Relaxed structures from a DFT study of Sn on Ge's site at the 90° Shockley partial in Ge (Fd-3m)

They can include metastable forms and reference structures, such as a clean host or a free molecule. Learned potentials proposed many of the starting structures, and made any amorphous part.

The defect in the dipole's cell (Ge575Sn), relaxed in r2SCAN:
576
Lattice="19.6666 -19.7399 -0.006 21.9507 19.7399 -0.0039 0 0 16.0607" pbc="T T T"
Ge 24.099 -13.566 0.04
Ge 19.497 -12.735 0.038
Ge 26.364 -12.702 0.028
Ge 12.455 -10.279 0.036
Ge 19.464 -10.273 -0.007
Ge 14.795 -9.447 0
Ge 32.077 6.053 0.047
Ge 27.413 9.462 -0.003
Ge 22.744 10.286 -0.006
Ge 29.752 10.294 0.033
Ge 15.839 12.698 0.033
Ge 22.711 12.747 0.04
Ge 18.105 13.571 0.044
Ge 25.023 13.57 0.05
Ge 21.933 -16.858 0.103
Ge 17.289 -16.018 0.095
Ge 17.186 -13.556 0.051
Ge 7.799 -6.943 0.057
Ge 10.131 -6.039 0.051
Ge 10.119 -3.517 0.073
Ge 33.293 -2.955 0.127
Ge 5.275 -2.868 0.117
Ge 36.932 2.88 0.11
Ge 9.039 3.027 0.116
Ge 32.091 3.53 0.068
Ge 4.536 3.723 0.102
Ge 34.41 6.957 0.052
Ge 18.005 16.024 0.102
Ge 24.92 16.031 0.097
Ge 20.275 16.866 0.107
Ge 39.626 -0.412 0.198
Ge 2.583 0.422 0.205
Ge 4.939 -0.408 0.271
Ge 37.27 0.42 0.266
Ge 9.485 0.649 0.55
Ge 32.744 -0.609 0.557
Ge 30.352 -0.631 1.505
Ge 11.861 0.666 1.491
Ge 16.447 -0.415 1.761
Ge 23.4 -0.403 1.82
Ge 18.807 0.414 1.822
Ge 25.761 0.427 1.758
Ge 29.775 -10.23 1.934
Ge 32.099 -7.124 1.948
Ge 25.231 -6.986 1.937
Ge 20.665 -6.161 1.939
Ge 27.533 -6.18 1.915
Ge 20.774 -3.699 1.895
Ge 27.566 -3.736 1.888
Ge 13.728 -3.629 1.897
Ge 16.131 -2.864 1.889
Ge 23.106 -2.855 1.883
Ge 19.1 2.867 1.885
Ge 26.076 2.876 1.886
Ge 12.307 3.046 1.862
Ge 28.48 3.644 1.892
Ge 21.432 3.71 1.895
Ge 14.621 3.75 1.875
Ge 14.68 6.189 1.917
Ge 21.543 6.173 1.939
Ge 16.979 6.997 1.94
Ge 23.872 7 1.949
Ge 10.12 7.096 1.936
Ge 22.955 -12.731 2.041
Ge 15.973 -10.268 2.012
Ge 22.917 -10.275 1.994
Ge 18.302 -9.452 1.996
Ge 11.288 -9.419 2.045
Ge 25.207 -9.433 1.979
Ge 18.335 -6.987 1.951
Ge 11.303 -6.91 2.046
Ge 34.361 -6.247 2.04
Ge 13.663 -6.113 1.959
Ge 29.854 -2.981 1.963
Ge 28.545 6.128 1.954
Ge 7.849 6.253 2.047
Ge 30.904 6.925 2.042
Ge 17 9.442 1.984
Ge 30.919 9.434 2.042
Ge 23.907 9.465 1.996
Ge 12.441 10.209 1.954
Ge 19.291 10.286 1.995
Ge 26.236 10.284 2.009
Ge 19.253 12.742 2.045
Ge 18.48 -16.847 2.112
Ge 20.771 -16.017 2.102
Ge 13.673 -13.579 2.069
Ge 20.662 -13.561 2.053
Ge 15.998 -12.741 2.052
Ge 6.587 -6.143 2.07
Ge 34.332 -3.813 2.129
Ge 6.507 -3.669 2.111
Ge 36.547 -2.884 2.132
Ge 8.825 -2.767 2.12
Ge 33.385 2.794 2.122
Ge 5.686 2.895 2.121
Ge 35.705 3.687 2.105
Ge 7.909 3.822 2.112
Ge 26.212 12.757 2.051
Ge 21.546 13.573 2.055
Ge 21.44 16.029 2.106
Ge 23.731 16.859 2.113
Ge 1.47 -0.417 2.207
Ge 40.739 0.43 2.199
Ge 36.166 -0.431 2.302
Ge 6.048 0.444 2.302
Ge 8.429 -0.325 2.487
Ge 33.792 0.358 2.497
Ge 12.928 -0.312 3.573
Ge 29.275 0.346 3.576
Ge 26.878 -0.411 3.742
Ge 15.326 0.423 3.743
Ge 19.926 -0.418 3.836
Ge 22.279 0.43 3.834
Ge 28.63 -9.445 3.943
Ge 28.63 -7.026 3.927
Ge 30.944 -6.324 3.925
Ge 24.114 -6.145 3.94
Ge 30.954 -3.92 3.922
Ge 17.28 -3.699 3.903
Ge 24.202 -3.686 3.903
Ge 19.64 -2.873 3.899
Ge 26.513 -2.856 3.881
Ge 12.557 -2.761 3.896
Ge 29.646 2.79 3.9
Ge 15.671 2.868 3.874
Ge 22.565 2.884 3.898
Ge 17.988 3.697 3.897
Ge 24.925 3.711 3.9
Ge 11.257 3.929 3.896
Ge 18.092 6.156 3.942
Ge 11.262 6.33 3.931
Ge 13.581 7.021 3.935
Ge 26.371 -12.69 4.043
Ge 19.463 -10.273 4.009
Ge 26.339 -10.255 3.991
Ge 14.795 -9.446 4.015
Ge 21.773 -9.446 3.996
Ge 14.825 -6.962 3.971
Ge 21.804 -6.985 3.952
Ge 17.178 -6.164 3.953
Ge 25.029 6.177 3.951
Ge 20.402 6.996 3.952
Ge 27.382 6.978 3.966
Ge 13.586 9.435 3.959
Ge 20.434 9.457 3.997
Ge 27.413 9.462 4.012
Ge 15.871 10.264 3.997
Ge 22.744 10.286 4.009
Ge 29.752 10.294 4.048
Ge 15.838 12.699 4.049
Ge 21.936 -16.854 4.118
Ge 17.291 -16.017 4.111
Ge 17.186 -13.556 4.066
Ge 24.105 -13.558 4.055
Ge 19.497 -12.735 4.054
Ge 12.456 -10.278 4.052
Ge 7.799 -6.942 4.072
Ge 10.131 -6.039 4.066
Ge 10.119 -3.517 4.088
Ge 33.173 -3.012 4.13
Ge 5.276 -2.867 4.133
Ge 36.935 2.882 4.127
Ge 9.039 3.027 4.131
Ge 32.087 3.539 4.087
Ge 4.539 3.729 4.117
Ge 32.076 6.058 4.064
Ge 34.41 6.959 4.067
Ge 22.712 12.748 4.055
Ge 18.106 13.569 4.061
Ge 25.023 13.571 4.065
Ge 18.023 16.022 4.129
Ge 24.92 16.031 4.112
Ge 20.287 16.868 4.128
Ge 39.63 -0.411 4.216
Ge 2.584 0.424 4.221
Ge 4.939 -0.408 4.286
Ge 37.276 0.422 4.284
Ge 32.724 -0.633 4.562
Ge 9.486 0.649 4.565
Ge 30.345 -0.65 5.498
Ge 11.862 0.665 5.506
Ge 16.446 -0.417 5.775
Ge 23.396 -0.402 5.836
Ge 18.806 0.414 5.837
Ge 25.757 0.429 5.773
Ge 29.777 -10.226 5.949
Ge 32.089 -7.091 5.944
Ge 27.529 -6.181 5.928
Ge 20.766 -3.699 5.914
Ge 27.586 -3.74 5.886
Ge 13.727 -3.629 5.912
Ge 29.9 -3.032 5.887
Ge 16.129 -2.865 5.903
Ge 23.095 -2.854 5.904
Ge 19.099 2.866 5.9
Ge 26.074 2.879 5.902
Ge 12.307 3.046 5.878
Ge 14.622 3.747 5.893
Ge 21.432 3.711 5.91
Ge 28.474 3.654 5.911
Ge 14.682 6.184 5.936
Ge 15.971 -10.27 6.027
Ge 22.918 -10.274 6.008
Ge 18.3 -9.453 6.011
Ge 25.209 -9.432 5.994
Ge 18.333 -6.988 5.966
Ge 25.228 -6.986 5.952
Ge 20.663 -6.161 5.955
Ge 13.662 -6.113 5.974
Ge 28.542 6.136 5.973
Ge 21.543 6.173 5.954
Ge 16.98 6.996 5.956
Ge 23.872 7.001 5.964
Ge 10.121 7.1 5.95
Ge 17.002 9.442 6
Ge 23.907 9.466 6.01
Ge 12.434 10.233 5.955
Ge 19.293 10.285 6.012
Ge 26.236 10.286 6.023
Ge 18.482 -16.846 6.127
Ge 20.772 -16.016 6.117
Ge 13.671 -13.582 6.084
Ge 20.664 -13.56 6.068
Ge 15.996 -12.743 6.067
Ge 22.956 -12.73 6.056
Ge 11.288 -9.419 6.06
Ge 11.303 -6.909 6.061
Ge 34.36 -6.244 6.056
Ge 6.587 -6.142 6.085
Ge 34.303 -3.812 6.125
Ge 6.508 -3.668 6.125
Ge 36.526 -2.883 6.132
Ge 8.826 -2.767 6.135
Ge 33.383 2.782 6.131
Ge 5.687 2.897 6.136
Ge 35.702 3.683 6.119
Ge 7.91 3.825 6.127
Ge 7.85 6.256 6.062
Ge 30.903 6.928 6.058
Ge 30.919 9.437 6.058
Ge 19.255 12.741 6.061
Ge 26.212 12.758 6.065
Ge 21.547 13.573 6.071
Ge 21.447 16.029 6.125
Ge 23.735 16.86 6.131
Ge 1.473 -0.416 6.223
Ge 40.742 0.431 6.216
Ge 36.162 -0.43 6.314
Ge 6.05 0.445 6.317
Ge 8.429 -0.325 6.502
Ge 33.781 0.339 6.499
Ge 12.928 -0.313 7.589
Ge 29.277 0.329 7.579
Ge 26.878 -0.412 7.754
Ge 15.328 0.42 7.759
Ge 22.275 0.431 7.849
Ge 28.631 -7.023 7.939
Ge 30.947 -6.323 7.94
Ge 30.952 -3.92 7.902
Ge 17.274 -3.699 7.918
Ge 24.214 -3.685 7.909
Ge 19.63 -2.872 7.914
Ge 26.533 -2.859 7.884
Ge 12.558 -2.762 7.912
Ge 19.923 -0.418 7.851
Ge 29.646 2.78 7.905
Ge 15.673 2.863 7.889
Ge 22.563 2.886 7.914
Ge 17.989 3.696 7.912
Ge 24.923 3.714 7.915
Ge 11.258 3.93 7.91
Ge 11.263 6.332 7.945
Ge 13.579 7.032 7.944
Ge 19.463 -10.273 8.024
Ge 26.34 -10.254 8.006
Ge 14.794 -9.447 8.03
Ge 21.774 -9.445 8.01
Ge 28.63 -9.443 7.958
Ge 14.823 -6.963 7.986
Ge 21.804 -6.985 7.967
Ge 17.177 -6.165 7.968
Ge 24.114 -6.145 7.954
Ge 18.094 6.155 7.957
Ge 25.027 6.18 7.967
Ge 20.403 6.995 7.968
Ge 27.379 6.987 7.981
Ge 13.58 9.452 7.964
Ge 20.436 9.456 8.013
Ge 27.411 9.468 8.027
Ge 15.87 10.266 8.011
Ge 22.746 10.285 8.024
Ge 21.937 -16.853 8.133
Ge 17.29 -16.017 8.126
Ge 17.186 -13.556 8.081
Ge 24.106 -13.557 8.07
Ge 19.498 -12.735 8.069
Ge 26.372 -12.688 8.058
Ge 12.455 -10.279 8.067
Ge 7.799 -6.941 8.088
Ge 10.131 -6.038 8.082
Ge 10.119 -3.516 8.104
Ge 33.171 -3.015 8.144
Ge 5.28 -2.867 8.148
Ge 36.934 2.881 8.141
Ge 9.039 3.028 8.146
Ge 32.088 3.532 8.098
Ge 4.54 3.73 8.133
Ge 32.076 6.055 8.077
Ge 34.409 6.957 8.082
Ge 29.752 10.296 8.064
Ge 15.837 12.7 8.064
Ge 22.713 12.747 8.071
Ge 18.104 13.57 8.074
Ge 25.024 13.57 8.08
Ge 18.005 16.023 8.133
Ge 24.926 16.031 8.127
Ge 20.275 16.867 8.138
Ge 39.627 -0.411 8.229
Ge 2.587 0.426 8.236
Ge 4.941 -0.407 8.302
Ge 37.272 0.421 8.297
Ge 32.723 -0.636 8.576
Ge 9.486 0.65 8.58
Ge 30.344 -0.649 9.509
Ge 11.861 0.665 9.521
Ge 16.446 -0.417 9.793
Ge 23.395 -0.402 9.848
Ge 25.755 0.43 9.784
Ge 27.528 -6.181 9.941
Ge 20.764 -3.699 9.922
Ge 27.584 -3.741 9.899
Ge 13.727 -3.629 9.929
Ge 29.899 -3.033 9.867
Ge 16.13 -2.865 9.922
Ge 23.092 -2.854 9.906
Ge 18.806 0.414 9.854
Ge 19.099 2.866 9.916
Ge 26.073 2.88 9.914
Ge 12.308 3.046 9.892
Ge 14.622 3.747 9.903
Ge 21.432 3.711 9.927
Ge 28.473 3.657 9.915
Ge 14.683 6.184 9.942
Ge 15.971 -10.27 10.042
Ge 22.918 -10.274 10.023
Ge 29.777 -10.226 9.963
Ge 18.3 -9.453 10.026
Ge 25.208 -9.432 10.009
Ge 32.089 -7.091 9.961
Ge 18.333 -6.988 9.981
Ge 25.228 -6.986 9.966
Ge 20.662 -6.161 9.969
Ge 13.662 -6.114 9.99
Ge 28.541 6.138 9.981
Ge 21.543 6.173 9.971
Ge 16.98 6.997 9.97
Ge 23.872 7.001 9.981
Ge 10.121 7.1 9.965
Ge 17.002 9.443 10.013
Ge 23.907 9.466 10.027
Ge 12.434 10.233 9.969
Ge 19.293 10.285 10.025
Ge 26.236 10.286 10.041
Ge 18.481 -16.846 10.142
Ge 20.772 -16.016 10.132
Ge 13.67 -13.583 10.099
Ge 20.663 -13.56 10.083
Ge 15.996 -12.743 10.082
Ge 22.956 -12.73 10.071
Ge 11.288 -9.419 10.075
Ge 11.303 -6.909 10.077
Ge 34.359 -6.244 10.072
Ge 6.587 -6.142 10.101
Ge 34.3 -3.811 10.141
Ge 6.508 -3.668 10.142
Ge 36.523 -2.883 10.145
Ge 33.382 2.781 10.144
Ge 35.702 3.682 10.133
Ge 7.91 3.825 10.142
Ge 7.85 6.256 10.077
Ge 30.903 6.927 10.071
Ge 30.919 9.436 10.072
Ge 19.254 12.741 10.074
Ge 26.212 12.758 10.083
Ge 21.547 13.573 10.084
Ge 21.446 16.03 10.132
Ge 23.735 16.86 10.141
Ge 8.826 -2.767 10.151
Ge 1.473 -0.416 10.236
Ge 40.741 0.43 10.229
Ge 5.688 2.897 10.151
Ge 36.161 -0.431 10.329
Ge 6.05 0.445 10.333
Ge 8.43 -0.325 10.517
Ge 33.78 0.339 10.513
Ge 12.928 -0.312 11.604
Ge 29.269 0.355 11.576
Ge 26.876 -0.41 11.765
Ge 15.326 0.423 11.775
Ge 30.949 -3.919 11.883
Ge 17.28 -3.699 11.935
Ge 24.197 -3.686 11.914
Ge 19.64 -2.873 11.931
Ge 26.506 -2.856 11.883
Ge 12.558 -2.761 11.928
Ge 19.926 -0.418 11.867
Ge 22.279 0.429 11.865
Ge 29.644 2.796 11.91
Ge 15.671 2.868 11.904
Ge 22.565 2.884 11.93
Ge 17.988 3.696 11.928
Ge 24.925 3.711 11.931
Ge 11.258 3.929 11.925
Ge 19.462 -10.274 12.039
Ge 26.339 -10.256 12.021
Ge 14.795 -9.447 12.045
Ge 21.773 -9.446 12.025
Ge 28.63 -9.446 11.973
Ge 14.825 -6.963 12.002
Ge 21.803 -6.986 11.982
Ge 28.629 -7.026 11.952
Ge 30.943 -6.323 11.956
Ge 17.178 -6.165 11.984
Ge 24.113 -6.146 11.968
Ge 18.092 6.156 11.972
Ge 25.029 6.177 11.982
Ge 11.263 6.33 11.959
Ge 13.582 7.02 11.953
Ge 20.402 6.996 11.983
Ge 27.382 6.978 11.998
Ge 13.588 9.434 11.967
Ge 20.434 9.457 12.028
Ge 27.413 9.462 12.043
Ge 15.871 10.265 12.025
Ge 22.745 10.286 12.04
Ge 21.936 -16.855 12.148
Ge 17.29 -16.017 12.14
Ge 17.185 -13.557 12.096
Ge 24.105 -13.558 12.085
Ge 19.497 -12.735 12.084
Ge 26.371 -12.69 12.073
Ge 12.455 -10.278 12.082
Ge 7.799 -6.942 12.103
Ge 10.131 -6.039 12.097
Ge 10.119 -3.517 12.119
Ge 32.088 3.536 12.109
Ge 4.539 3.729 12.148
Ge 32.076 6.057 12.091
Ge 34.409 6.958 12.097
Ge 29.753 10.294 12.079
Ge 15.836 12.701 12.08
Ge 22.712 12.748 12.086
Ge 18.106 13.569 12.088
Ge 25.023 13.57 12.096
Ge 18.021 16.023 12.137
Ge 24.92 16.031 12.142
Ge 20.286 16.868 12.147
Ge 33.165 -3.013 12.16
Ge 5.276 -2.867 12.163
Ge 39.628 -0.411 12.242
Ge 36.934 2.881 12.155
Ge 9.039 3.027 12.161
Ge 4.939 -0.408 12.316
Ge 2.584 0.424 12.251
Ge 37.273 0.421 12.31
Ge 32.718 -0.633 12.59
Ge 9.486 0.65 12.595
Ge 30.333 -0.615 13.501
Ge 11.861 0.666 13.537
Ge 29.833 -2.98 13.783
Ge 16.447 -0.415 13.807
Ge 25.762 0.427 13.802
Ge 20.774 -3.699 13.942
Ge 27.55 -3.74 13.892
Ge 13.729 -3.629 13.944
Ge 16.131 -2.864 13.936
Ge 23.106 -2.855 13.929
Ge 23.4 -0.403 13.865
Ge 18.807 0.414 13.869
Ge 19.1 2.866 13.931
Ge 26.076 2.877 13.931
Ge 12.307 3.047 13.908
Ge 28.478 3.644 13.937
Ge 21.432 3.71 13.942
Ge 14.621 3.75 13.92
Ge 22.916 -10.275 14.037
Ge 29.776 -10.23 13.978
Ge 18.301 -9.453 14.041
Ge 25.206 -9.434 14.024
Ge 32.101 -7.125 13.956
Ge 18.335 -6.988 13.997
Ge 25.229 -6.987 13.981
Ge 20.665 -6.161 13.985
Ge 27.531 -6.183 13.955
Ge 13.662 -6.113 14.005
Ge 28.545 6.128 14.001
Ge 14.68 6.189 13.962
Ge 21.543 6.172 13.985
Ge 16.979 6.997 13.985
Ge 23.872 7 13.996
Ge 10.12 7.096 13.979
Ge 17 9.442 14.028
Ge 23.907 9.465 14.042
Ge 12.443 10.207 13.969
Ge 19.291 10.286 14.041
Ge 20.77 -16.018 14.147
Ge 13.671 -13.582 14.114
Ge 20.662 -13.561 14.097
Ge 15.997 -12.742 14.097
Ge 22.955 -12.732 14.086
Ge 15.972 -10.269 14.057
Ge 11.288 -9.419 14.09
Ge 11.303 -6.91 14.092
Ge 34.359 -6.242 14.09
Ge 6.587 -6.143 14.116
Ge 34.327 -3.805 14.143
Ge 36.546 -2.882 14.145
Ge 35.702 3.683 14.147
Ge 7.849 6.253 14.092
Ge 30.904 6.924 14.088
Ge 30.919 9.434 14.088
Ge 26.236 10.284 14.055
Ge 19.253 12.742 14.09
Ge 26.212 12.757 14.097
Ge 21.546 13.573 14.1
Ge 18.479 -16.847 14.157
Ge 6.507 -3.669 14.157
Ge 8.825 -2.767 14.166
Ge 40.739 0.429 14.245
Ge 33.382 2.785 14.157
Ge 5.686 2.895 14.166
Ge 7.909 3.822 14.157
Ge 21.44 16.029 14.151
Ge 23.73 16.859 14.158
Ge 1.47 -0.418 14.252
Ge 36.163 -0.433 14.341
Ge 6.049 0.444 14.348
Ge 8.429 -0.325 14.532
Ge 33.781 0.344 14.523
Ge 12.928 -0.312 15.619
Ge 29.283 0.32 15.616
Ge 26.882 -0.411 15.785
Ge 15.327 0.423 15.79
Sn 30.945 -3.927 15.915
Ge 17.281 -3.698 15.949
Ge 24.221 -3.685 15.941
Ge 19.64 -2.873 15.945
Ge 26.54 -2.857 15.915
Ge 12.558 -2.761 15.943
Ge 19.927 -0.418 15.882
Ge 22.28 0.429 15.88
Ge 29.65 2.773 15.936
Ge 15.671 2.868 15.919
Ge 22.566 2.884 15.944
Ge 17.988 3.697 15.943
Ge 24.926 3.71 15.946
Ge 11.257 3.93 15.941
Ge 26.325 -10.273 16.037
Ge 28.611 -9.47 15.988
Ge 21.775 -9.445 16.041
Ge 28.609 -7.057 15.97
Ge 14.825 -6.963 16.017
Ge 21.806 -6.985 15.997
Ge 30.946 -6.469 15.971
Ge 17.179 -6.164 15.999
Ge 24.117 -6.145 15.985
Ge 18.092 6.156 15.987
Ge 25.029 6.177 15.997
Ge 11.262 6.332 15.976
Ge 13.579 7.03 15.975
Ge 20.402 6.996 15.998
Ge 27.382 6.978 16.013
Ge 13.581 9.448 15.994
Ge 20.433 9.457 16.043
Ge 15.869 10.264 16.041
